Relaxed surfaces of CaRh2B2 (Fddd)

Miller indices refer to the conventional cell with roughly a = 5.8 Å, b = 9.2 Å, c = 10.6 Å. A slab's termination, or an adsorbate's site, needn't be the most stable one. Unless it was free, the lattice is the bulk crystal's, which may come from another functional.

A (111) slab (8 B, 4 Ca and 8 Rh atoms), relaxed in RPBE:
20
Lattice="5.5446 0 0 -1.6162 5.8885 0 0 0 22.9908" pbc="T T F"
Ca 4.183 1.402 7.608
B 2.78 3.863 8.007
Rh 1.388 2.429 8.165
B 1.693 0.585 8.929
Rh -1.315 4.8 9.095
Rh 1.436 4.952 9.218
B 0.025 3.273 9.486
Rh 0.226 1.385 10.392
B 2.868 5.606 10.568
Ca 3.01 2.568 10.926
Ca 0.223 4.896 12.065
B 0.364 1.858 12.423
Rh 4.623 0.191 12.599
B 3.207 4.191 13.505
Rh 1.796 2.512 13.773
Rh 4.547 2.664 13.896
B 3.156 0.991 14.062
Rh 1.844 5.035 14.826
B 0.453 3.601 14.984
Ca 0.665 0.173 15.383

A (111) slab with H added as an adsorbate (16 B, 8 Ca, 1 H and 16 Rh atoms), relaxed in RPBE with the first 20 atoms held:
41
Lattice="3.9284 5.8885 0 -7.1607 5.8885 0 0 0 22.9908" pbc="T T F"
Ca -1.361 1.402 6.358
Ca -2.978 7.291 6.358
B -2.765 3.863 6.757
B -4.381 9.751 6.757
Rh 1.388 2.429 6.915
Rh -0.228 8.318 6.915
B -5.468 6.473 7.679
B 0.077 6.473 7.679
Rh -1.315 4.8 7.845
Rh -2.931 10.689 7.845
Rh -4.108 4.952 7.968
Rh 1.436 4.952 7.968
B 0.025 3.273 8.236
B -1.591 9.162 8.236
Rh 0.226 1.385 9.142
Rh -1.39 7.273 9.142
B -2.676 5.606 9.318
B 2.868 5.606 9.318
Ca -2.535 2.568 9.676
Ca -4.151 8.457 9.676
Ca -5.308 4.91 10.818
Ca 0.21 4.893 10.781
B 0.401 1.82 11.18
B -1.242 7.76 11.171
Rh -2.517 6.083 11.352
Rh 2.997 6.066 11.364
B -2.316 4.205 12.261
B -3.907 10.095 12.269
Rh -5.324 8.435 12.503
Rh 0.208 8.428 12.511
Rh -0.973 2.674 12.625
Rh -2.581 8.566 12.644
B -3.979 6.891 12.803
B 1.552 6.897 12.79
Rh -3.661 5.054 13.59
Rh 1.81 5.073 13.643
B 0.484 3.598 13.669
B -1.135 9.524 13.727
Ca -6.466 6.084 14.126
Ca -0.89 6.128 14.163
H 1.466 5.732 15.133

A (111) slab with H added as an adsorbate (16 B, 8 Ca, 1 H and 16 Rh atoms), relaxed in RPBE with the first 20 atoms held:
41
Lattice="3.9284 5.8885 0 -7.1607 5.8885 0 0 0 22.9908" pbc="T T F"
Ca -1.361 1.402 6.358
Ca -2.978 7.291 6.358
B -2.765 3.863 6.757
B -4.381 9.751 6.757
Rh 1.388 2.429 6.915
Rh -0.228 8.318 6.915
B -5.468 6.473 7.679
B 0.077 6.473 7.679
Rh -1.315 4.8 7.845
Rh -2.931 10.689 7.845
Rh -4.108 4.952 7.968
Rh 1.436 4.952 7.968
B 0.025 3.273 8.236
B -1.591 9.162 8.236
Rh 0.226 1.385 9.142
Rh -1.39 7.273 9.142
B -2.676 5.606 9.318
B 2.868 5.606 9.318
Ca -2.535 2.568 9.676
Ca -4.151 8.457 9.676
Ca -5.318 4.91 10.802
Ca 0.216 4.879 10.793
B 0.384 1.834 11.188
B -1.24 7.758 11.168
Rh -2.525 6.085 11.35
Rh 2.987 6.081 11.362
B -3.931 10.085 12.223
B -2.304 4.21 12.265
Rh -5.34 8.404 12.517
Rh 0.205 8.433 12.512
Rh -2.591 8.572 12.629
Rh -0.98 2.674 12.663
B -3.982 6.886 12.804
B 1.552 6.917 12.844
Rh -3.675 5.049 13.583
Rh 1.862 5.049 13.57
B 0.484 3.588 13.747
B -1.144 9.511 13.727
Ca -6.47 6.052 14.109
Ca -0.962 6.155 14.067
H 0.765 4.298 14.874

A (111) slab with N added as an adsorbate (16 B, 8 Ca, 1 N and 16 Rh atoms), relaxed in RPBE with the first 20 atoms held:
41
Lattice="3.9284 5.8885 0 -7.1607 5.8885 0 0 0 22.9908" pbc="T T F"
Ca -1.361 1.402 6.358
Ca -2.978 7.291 6.358
B -2.765 3.863 6.757
B -4.381 9.751 6.757
Rh 1.388 2.429 6.915
Rh -0.228 8.318 6.915
B -5.468 6.473 7.679
B 0.077 6.473 7.679
Rh -1.315 4.8 7.845
Rh -2.931 10.689 7.845
Rh -4.108 4.952 7.968
Rh 1.436 4.952 7.968
B 0.025 3.273 8.236
B -1.591 9.162 8.236
Rh 0.226 1.385 9.142
Rh -1.39 7.273 9.142
B -2.676 5.606 9.318
B 2.868 5.606 9.318
Ca -2.535 2.568 9.676
Ca -4.151 8.457 9.676
Ca 0.215 4.876 10.813
Ca -5.33 4.875 10.857
B 0.343 1.848 11.166
B -1.248 7.746 11.194
Rh -2.524 6.047 11.322
Rh 3.004 6.054 11.343
B -2.391 4.183 12.306
B -3.985 10.055 12.274
Rh -5.402 8.388 12.511
Rh -1.029 2.639 12.624
Rh 0.127 8.419 12.579
Rh -2.663 8.503 12.611
B -4.018 6.869 12.703
B 1.504 6.886 12.773
Rh 1.793 5.04 13.551
Rh -3.721 5.119 13.576
B 0.398 3.604 13.7
B -1.414 9.434 13.976
Ca -1.005 6.038 14.131
Ca -6.598 6.107 14.341
N -5.116 4.43 14.979

A (111) slab (16 B, 8 Ca and 16 Rh atoms), relaxed in RPBE with the first 20 atoms held:
40
Lattice="3.9284 5.8885 0 -7.1607 5.8885 0 0 0 22.9908" pbc="T T F"
Ca -1.361 1.402 6.358
Ca -2.978 7.291 6.358
B -2.765 3.863 6.757
B -4.381 9.751 6.757
Rh 1.388 2.429 6.915
Rh -0.228 8.318 6.915
B -5.468 6.473 7.679
B 0.077 6.473 7.679
Rh -1.315 4.8 7.845
Rh -2.931 10.689 7.845
Rh -4.108 4.952 7.968
Rh 1.436 4.952 7.968
B 0.025 3.273 8.236
B -1.591 9.162 8.236
Rh 0.226 1.385 9.142
Rh -1.39 7.273 9.142
B -2.676 5.606 9.318
B 2.868 5.606 9.318
Ca -2.535 2.568 9.676
Ca -4.151 8.457 9.676
Ca -5.32 4.891 10.817
Ca 0.224 4.891 10.816
B 0.37 1.853 11.175
B -1.246 7.739 11.176
Rh -2.535 6.076 11.351
Rh 3.011 6.075 11.352
B -2.337 4.186 12.253
B -3.953 10.073 12.254
Rh -5.362 8.395 12.527
Rh 0.182 8.396 12.527
Rh -0.996 2.66 12.647
Rh -2.612 8.549 12.649
B -4 6.876 12.82
B 1.544 6.876 12.817
Rh -3.697 5.03 13.579
Rh 1.848 5.03 13.579
B 0.456 3.595 13.735
B -1.159 9.483 13.737
Ca -6.491 6.055 14.136
Ca -0.95 6.052 14.135
